Relaxed structures from a DFT study of Al on Ti's site in a stack of amorphous HfO2 between TiN(111) electrodes with 5.2 more O per nm²

They can include metastable forms and reference structures, such as a clean host or a free molecule. Learned potentials proposed many of the starting structures, and made any amorphous part.

A periodic cell (AlHf53N45O118Ti59), relaxed in r2SCAN:
276
Lattice="10.79 0 0 0.415 10.782 0 -0.3295 0.1799 26.0816" pbc="T T T"
Ti 7.999 1.756 0.046
Ti 8.879 4.638 0.012
Ti 7.571 9.735 0.049
Ti 5.872 3.937 0.079
Ti 6.674 6.774 0.059
Ti 4.71 8.956 0.065
N 8.433 0.094 1.14
N 0.505 0.804 1.134
N 3.39 1.513 1.108
N 6.31 2.231 1.129
N 9.22 2.975 1.149
N 1.323 3.691 1.09
N 4.201 4.421 1.096
N 7.167 5.104 1.134
N 10.057 5.847 1.144
N 2.18 6.572 1.09
N 7.966 8.004 1.122
N 10.874 8.708 1.088
N 2.999 9.472 1.093
N 5.064 7.283 1.179
N 5.927 10.175 1.162
Ti 6.727 0.581 2.346
Ti 9.643 1.282 2.307
Ti 1.742 2.001 2.315
Ti 4.656 2.723 2.309
Ti 7.55 3.439 2.332
Ti 10.469 4.18 2.316
Ti 2.583 4.89 2.285
Ti 5.461 5.598 2.323
Ti 8.392 6.318 2.32
Ti 0.502 7.052 2.284
Ti 3.411 7.764 2.304
Ti 6.324 8.478 2.34
Ti 9.233 9.205 2.325
Ti 1.347 9.925 2.314
Ti 4.244 10.647 2.312
N 2.166 0.34 3.576
N 5.069 1.055 3.583
N 7.978 1.767 3.599
N 0.089 2.487 3.575
N 2.991 3.204 3.56
N 5.895 3.917 3.584
N 8.811 4.633 3.585
N 0.917 5.364 3.561
N 3.82 6.095 3.561
N 6.737 6.798 3.584
N 9.635 7.518 3.569
N 1.747 8.246 3.554
N 4.655 8.982 3.58
N 7.566 9.683 3.6
N 10.477 10.399 3.574
Ti 8.421 0.1 4.85
Ti 3.413 1.522 4.848
Ti 6.305 2.261 4.848
Ti 1.338 3.668 4.842
Ti 4.225 4.407 4.8
Ti 7.165 5.131 4.836
Ti 10.035 5.828 4.841
Ti 2.168 6.563 4.789
Ti 5.073 7.304 4.839
Ti 7.98 8 4.841
Ti 10.888 8.728 4.841
Ti 2.996 9.447 4.837
Ti 0.489 0.816 4.854
Ti 9.216 2.946 4.864
Ti 5.9 10.165 4.852
N 2.553 4.879 5.944
N 9.636 1.29 6.045
N 5.499 5.632 5.984
N 8.379 6.294 6.019
N 0.492 7.051 6.005
N 3.418 7.773 5.991
N 9.247 9.212 5.986
N 6.676 0.599 6.112
N 1.753 2.018 6.066
N 4.675 2.651 6.077
N 7.562 3.444 6.057
N 10.472 4.163 6.062
N 6.328 8.481 6.072
N 1.302 9.898 6.052
N 4.313 10.695 6.115
Ti 3.786 6.038 7.039
Ti 2.169 0.293 7.109
Ti 3.048 3.294 7.123
Ti 5.838 3.964 7.119
Ti 0.962 5.406 7.124
Ti 9.578 7.529 7.07
Ti 1.8 8.199 7.126
Ti 7.626 9.664 7.135
Ti 7.997 1.772 7.193
Ti 0.061 2.48 7.176
Ti 8.802 4.655 7.223
Ti 6.751 6.759 7.198
Ti 4.624 8.971 7.171
Ti 10.401 10.415 7.197
Al 5.188 1.044 7.355
O 3.577 1.47 8.311
O 6.255 2.316 8.348
O 1.377 3.696 8.32
O 5.039 7.265 8.323
O 4.2 4.534 8.404
O 7.11 4.998 8.447
O 10.041 5.934 8.413
O 2.869 9.441 8.418
O 6.037 10.189 8.361
O 9.157 2.865 8.524
O 10.917 8.702 8.485
O 2.263 6.348 8.578
O 8.087 8.13 8.595
O 0.4 0.733 8.686
O 8.47 0.074 8.802
Hf 3.998 6.401 9.774
Hf 9.927 7.459 9.847
Hf 1.452 9.907 9.837
Hf 6.764 3.708 10.022
Hf 9.509 1.539 10.073
Hf 1.247 4.496 10.113
Hf 7.187 9.45 10.089
Hf 3.626 1.349 10.242
O 10.735 3.117 10.627
O 7.656 2.007 10.765
O 5.34 5.161 10.753
O 0.273 6.126 10.84
O 5.59 10.838 10.836
O 5.072 2.607 10.862
O 3.137 7.834 10.909
O 5.845 8.16 10.892
O 3.077 10.513 10.883
O 2.453 2.859 11.081
O 0.514 8.609 11.059
O 8.104 5.027 11.187
O 8.561 8.069 11.173
O 2.724 5.391 11.347
O 0.158 0.541 11.422
Hf 4.461 9.224 11.912
O 7.877 10.333 11.903
Hf 6.266 1.301 12.191
Hf 4.089 3.956 12.183
Hf 1.538 7.101 12.151
Hf 6.597 5.965 12.253
Hf 0.788 2.635 12.559
O 9.437 2.422 12.663
O 0.289 4.528 12.874
Hf 9.034 4.417 12.981
O 2.508 8.908 12.992
Hf 8.805 8.85 13.083
O 2.274 1.093 13.157
Hf 1.234 10.484 13.333
O 5.328 10.562 13.339
O 5.105 5.197 13.412
O 10.604 7.729 13.417
O 4.769 2.42 13.486
O 7.45 7.352 13.526
O 4.839 7.93 13.507
O 2.612 3.756 13.776
O 10.011 10.41 13.763
O 6.988 1.405 14.161
O 2.057 6.571 14.156
O 0.33 1.634 14.435
Hf 6.295 3.679 14.447
Hf 9.108 1.487 14.518
O 8.426 3.435 14.713
Hf 3.098 2.012 14.801
O 9.362 5.671 14.771
Hf 3.288 8.216 14.84
O 7.752 9.512 14.889
Hf 6.113 10.819 15.125
Hf 6.24 7.404 15.172
O 2.025 9.889 15.188
Hf 0.121 6.767 15.303
Hf 2.9 4.984 15.527
O 6.673 5.486 15.621
O 4.603 3.843 15.703
O 4.277 6.634 15.689
O 5.11 9.092 15.791
O 4.213 0.976 16.104
O 10.262 8.556 16.103
O 1.006 5.127 16.261
O 2.315 2.847 16.422
Hf 8.538 4.67 16.426
O 8.766 1.016 16.501
O 1.879 7.517 16.498
O 6.983 3.207 16.713
Hf 8.707 9.712 16.837
O 7.247 8.083 16.956
Hf 1.243 9.421 17.002
O 9.904 3.356 17.284
O 6.869 10.76 17.258
O 9.784 6.12 17.386
Hf 5.465 4.703 17.53
O 3.377 5.128 17.575
O 1.581 0.475 17.66
O 3.384 9.049 17.728
O 10.439 10.321 17.907
O 7.367 5.364 17.958
Hf 5.444 9.202 17.958
Hf 10.529 1.538 18.062
Hf 3.163 1.875 18.134
Hf 7.134 1.834 18.227
Hf 3.029 7.028 18.228
O 5.15 2.776 18.283
Hf 0.415 4.727 18.256
O 5.108 7.094 18.267
Hf 8.27 7.051 18.573
O 8.599 9.123 18.829
O 1.076 2.832 19
O 1.213 8.675 18.976
O 4.56 10.848 18.986
O 8.982 1.63 19.323
O 1.596 5.989 19.372
Hf 2.659 10.14 19.554
O 7.236 3.384 19.732
O 5.119 5.029 19.748
O 6.255 1.101 19.905
O 9.855 4.663 19.852
O 5.961 8.849 19.912
Hf 10.294 9.435 19.943
O 3.392 2.744 20.008
O 0.485 0.344 20.071
O 3.427 7.837 20.147
O 7.488 6.605 20.313
Hf 5.331 3.066 20.455
Hf 5.373 6.851 20.553
Hf 1.77 1.92 20.905
Hf 8.87 3.138 20.863
Hf 5.569 10.6 20.987
Hf 9.476 6.336 21.158
O 0.075 7.852 21.184
Hf 1.929 6.803 21.26
O 3.222 10.822 21.485
O -0.087 2.619 21.853
O 4.923 1.6 22.016
O 3.659 6.042 21.976
O 10.07 10.202 21.996
O 8.504 4.722 22.17
O 0.596 5.524 22.166
O 7.304 10.234 22.198
O 7.759 2.102 22.354
O 2.494 3.327 22.433
O 5.613 4.062 22.402
O 6.223 6.826 22.462
O 5.046 9.133 22.469
O 8.85 7.65 22.614
O 1.881 8.414 22.558
Hf 8.453 0.426 23.219
Hf 7.044 8.513 23.202
Hf 0.676 3.804 23.341
Hf 10.697 8.582 23.251
Hf 3.767 4.634 23.375
Hf 7.082 5.278 23.442
Hf 3.341 9.53 23.353
Hf 5.954 2.264 23.55
O 8.888 9.446 24.494
O 2.186 5.005 24.641
O 0.957 9.954 24.612
O 6.586 0.701 24.686
O 4.356 2.959 24.708
O 7.147 3.625 24.744
O 5.164 5.628 24.706
O 9.293 1.419 24.799
O 1.308 2.317 24.769
O 10.134 4.325 24.806
O 7.938 6.495 24.817
O 0.133 7.269 24.788
O 3.225 8.061 24.815
O 3.891 10.812 24.81
O 6.081 8.654 24.938
Ti 1.773 0.569 25.995
Ti 0.561 5.597 26.04
Ti 3.53 6.35 26.043
Ti 4.719 1.209 26.069
Ti 10.524 2.628 26.07
Ti 2.64 3.34 26.066
Ti 9.281 7.632 26.074
Ti 1.445 8.438 26.052
Ti 10.211 10.576 26.055

A periodic cell (AlHf53N45O118Ti59), relaxed in r2SCAN:
276
Lattice="10.79 0 0 0.415 10.782 0 -0.3295 0.1799 26.0816" pbc="T T T"
Ti 8.862 4.595 0.021
Ti 7.983 1.71 0.059
Ti 5.856 3.89 0.079
Ti 6.653 6.729 0.055
Ti 4.685 8.907 0.067
Ti 7.556 9.693 0.053
N 0.481 0.758 1.138
N 3.366 1.467 1.114
N 6.292 2.185 1.135
N 1.304 3.644 1.096
N 4.185 4.377 1.096
N 7.148 5.061 1.141
N 2.158 6.524 1.087
N 7.948 7.96 1.128
N 10.851 8.665 1.098
N 2.975 9.426 1.099
N 8.41 0.053 1.155
N 9.201 2.928 1.158
N 10.04 5.798 1.155
N 5.045 7.237 1.182
N 5.907 10.134 1.16
Ti 9.623 1.235 2.326
Ti 1.722 1.951 2.328
Ti 4.641 2.673 2.316
Ti 7.53 3.392 2.339
Ti 10.447 4.13 2.333
Ti 2.561 4.838 2.286
Ti 5.443 5.556 2.331
Ti 8.377 6.272 2.324
Ti 0.481 7.011 2.289
Ti 3.39 7.708 2.302
Ti 6.297 8.428 2.337
Ti 9.205 9.17 2.342
Ti 1.327 9.885 2.334
Ti 4.22 10.601 2.313
Ti 6.71 0.537 2.36
N 2.138 0.295 3.588
N 5.047 1.01 3.583
N 7.96 1.719 3.616
N 0.068 2.436 3.594
N 2.967 3.155 3.558
N 5.876 3.869 3.584
N 8.793 4.58 3.594
N 0.897 5.313 3.566
N 3.792 6.041 3.551
N 6.714 6.742 3.58
N 9.616 7.475 3.579
N 1.721 8.197 3.56
N 4.62 8.93 3.579
N 7.541 9.635 3.605
N 10.454 10.357 3.597
Ti 3.396 1.467 4.837
Ti 4.196 4.362 4.786
Ti 7.152 5.069 4.842
Ti 10.016 5.781 4.847
Ti 2.146 6.512 4.786
Ti 5.036 7.247 4.841
Ti 7.934 7.929 4.816
Ti 10.847 8.674 4.847
Ti 2.949 9.385 4.818
Ti 5.876 10.118 4.839
Ti 8.398 0.059 4.889
Ti 0.454 0.766 4.888
Ti 6.278 2.2 4.863
Ti 9.196 2.878 4.89
Ti 1.327 3.615 4.854
N 2.542 4.82 5.955
N 5.476 5.571 5.987
N 8.363 6.242 6.008
N 0.47 7.011 5.996
N 3.38 7.708 6.007
N 6.279 8.41 6.031
N 9.225 9.181 6.033
N 6.617 0.557 6.141
N 9.612 1.239 6.12
N 1.734 1.967 6.089
N 4.65 2.624 6.051
N 7.559 3.388 6.078
N 10.459 4.103 6.081
N 1.304 9.867 6.071
N 4.252 10.608 6.061
Ti 3.055 3.225 7.129
Ti 5.825 3.904 7.115
Ti 0.947 5.382 7.119
Ti 3.77 5.949 7.079
Ti 9.552 7.474 7.061
Ti 1.765 8.159 7.137
Ti 7.528 9.598 7.111
Ti 2.207 0.3 7.191
Ti 0.046 2.466 7.228
Ti 8.787 4.619 7.246
Ti 6.766 6.715 7.194
Ti 4.582 8.929 7.154
Ti 7.944 1.713 7.253
Ti 10.437 10.379 7.292
Al 5.106 1.004 7.447
O 5.024 7.196 8.244
O 1.361 3.72 8.303
O 5.881 10.022 8.304
O 6.279 2.314 8.351
O 4.226 4.412 8.352
O 7.091 4.987 8.412
O 10.053 5.926 8.409
O 10.9 8.612 8.442
O 2.867 9.332 8.406
O 8.023 7.987 8.517
O 9.177 2.849 8.571
O 8.34 10.627 8.645
O 2.331 6.301 8.65
O 1.886 1.129 8.969
O 10.285 0.412 9.175
Hf 1.486 10.088 9.813
Hf 4.099 6.673 9.906
Hf 9.938 7.478 9.861
Hf 6.734 3.722 10.02
Hf 7.187 9.52 9.998
Hf 3.521 1.381 10.062
Hf 1.437 4.649 10.054
Hf 9.624 1.856 10.417
O 0.024 3.44 10.75
O 5.354 5.246 10.708
O 5.603 10.844 10.749
O 7.632 2.042 10.769
O 5.042 2.643 10.773
O 0.344 6.2 10.841
O 5.673 8.101 10.774
O 3.045 8.013 10.907
O 3.116 10.593 10.999
O 2.513 3.023 11.087
O 8.141 5.063 11.15
O 8.498 8.096 11.11
O 0.448 8.761 11.063
O 2.821 5.557 11.365
O 0.338 0.864 11.612
Hf 4.463 9.316 11.905
O 7.859 10.367 11.861
Hf 6.199 1.329 12.122
Hf 4.152 4.027 12.117
Hf 6.647 6.025 12.195
Hf 1.514 7.255 12.158
O 9.433 2.518 12.588
Hf 0.927 2.835 12.67
Hf 9.064 4.502 12.963
Hf 8.824 8.923 13.023
O 2.51 9.023 13.029
O 0.276 4.681 13.127
O 2.364 1.255 13.318
O 5.364 10.636 13.315
O 4.823 2.519 13.429
O 5.16 5.296 13.386
O 10.562 7.726 13.381
Hf 1.312 10.666 13.358
O 7.438 7.443 13.483
O 4.826 8.012 13.503
O 10.063 10.467 13.697
O 2.649 3.87 13.765
O 6.989 1.472 14.097
O 2.071 6.675 14.145
O 0.283 1.762 14.424
Hf 6.327 3.758 14.383
Hf 9.091 1.518 14.471
O 8.447 3.487 14.683
O 9.27 5.776 14.831
Hf 3.299 8.306 14.843
Hf 3.268 2.166 14.879
O 7.828 9.599 14.862
Hf 6.231 7.403 15.129
Hf 6.176 10.851 15.099
Hf 0.115 6.773 15.246
O 2.038 9.95 15.236
Hf 2.905 5.105 15.49
O 4.587 3.873 15.649
O 6.649 5.491 15.643
O 4.289 6.691 15.665
O 5.162 9.129 15.774
O 4.299 1.002 16.125
O 10.288 8.557 16.089
O 1.01 5.145 16.226
Hf 8.538 4.687 16.432
O 8.813 1.021 16.454
O 2.33 2.851 16.478
O 1.894 7.514 16.501
O 6.989 3.208 16.707
Hf 8.736 9.717 16.817
O 7.273 8.091 16.914
Hf 1.249 9.412 16.999
O 9.921 3.367 17.267
O 6.913 10.771 17.261
O 9.794 6.106 17.433
Hf 5.472 4.708 17.518
O 3.398 5.163 17.541
O 1.59 0.463 17.696
O 3.409 9.05 17.716
Hf 5.469 9.208 17.936
O 10.45 10.325 17.909
Hf 10.539 1.545 18.019
O 7.363 5.368 17.967
Hf 7.137 1.839 18.219
Hf 3.166 1.865 18.157
Hf 0.431 4.724 18.23
Hf 3.042 7.041 18.23
O 5.151 2.786 18.283
O 5.128 7.105 18.265
Hf 8.272 7.06 18.567
O 8.617 9.118 18.82
O 1.068 2.812 19.014
O 1.229 8.66 18.979
O 4.573 10.841 18.991
O 8.997 1.637 19.294
O 1.615 5.976 19.368
Hf 2.671 10.124 19.559
O 7.241 3.384 19.741
O 5.12 5.034 19.749
O 6.263 1.103 19.904
O 9.878 4.644 19.861
O 5.987 8.848 19.898
Hf 10.31 9.422 19.938
O 3.391 2.739 20.023
O 0.498 0.308 20.109
O 3.438 7.836 20.158
O 7.495 6.604 20.315
Hf 5.334 3.065 20.451
Hf 5.387 6.856 20.548
Hf 8.884 3.123 20.847
Hf 1.764 1.898 20.908
Hf 5.579 10.589 20.973
Hf 9.474 6.317 21.145
O 0.074 7.828 21.182
Hf 1.93 6.784 21.253
O 3.247 10.797 21.495
O -0.094 2.59 21.867
O 4.928 1.586 22.009
O 3.65 6.024 21.989
O 10.07 10.172 22.008
O 8.506 4.7 22.166
O 0.606 5.506 22.179
O 7.304 10.217 22.208
O 7.764 2.079 22.361
O 2.487 3.302 22.447
O 5.609 4.04 22.412
O 6.228 6.797 22.467
O 5.063 9.093 22.451
O 8.851 7.619 22.626
O 1.875 8.402 22.561
Hf 8.455 0.401 23.215
Hf 7.047 8.49 23.206
Hf 0.669 3.781 23.341
Hf 10.693 8.548 23.251
Hf 3.362 9.493 23.333
Hf 3.759 4.612 23.376
Hf 7.085 5.247 23.433
Hf 5.954 2.235 23.544
O 8.855 9.419 24.503
O 0.916 9.917 24.637
O 6.558 0.677 24.7
O 4.35 2.917 24.706
O 7.136 3.594 24.75
O 2.181 4.966 24.657
O 5.151 5.596 24.717
O 9.272 1.376 24.82
O 1.29 2.28 24.774
O 10.12 4.285 24.813
O 7.93 6.449 24.829
O 0.115 7.235 24.798
O 3.205 8.026 24.813
O 3.869 10.766 24.811
O 6.065 8.615 24.939
Ti 1.75 0.524 25.995
Ti 0.537 5.556 26.047
Ti 3.516 6.316 26.042
Ti 4.696 1.176 26.074
Ti 10.51 2.592 26.077
Ti 2.624 3.288 26.065
Ti 9.259 7.582 26.079
Ti 1.426 8.399 26.053
Ti 10.183 10.527 26.068
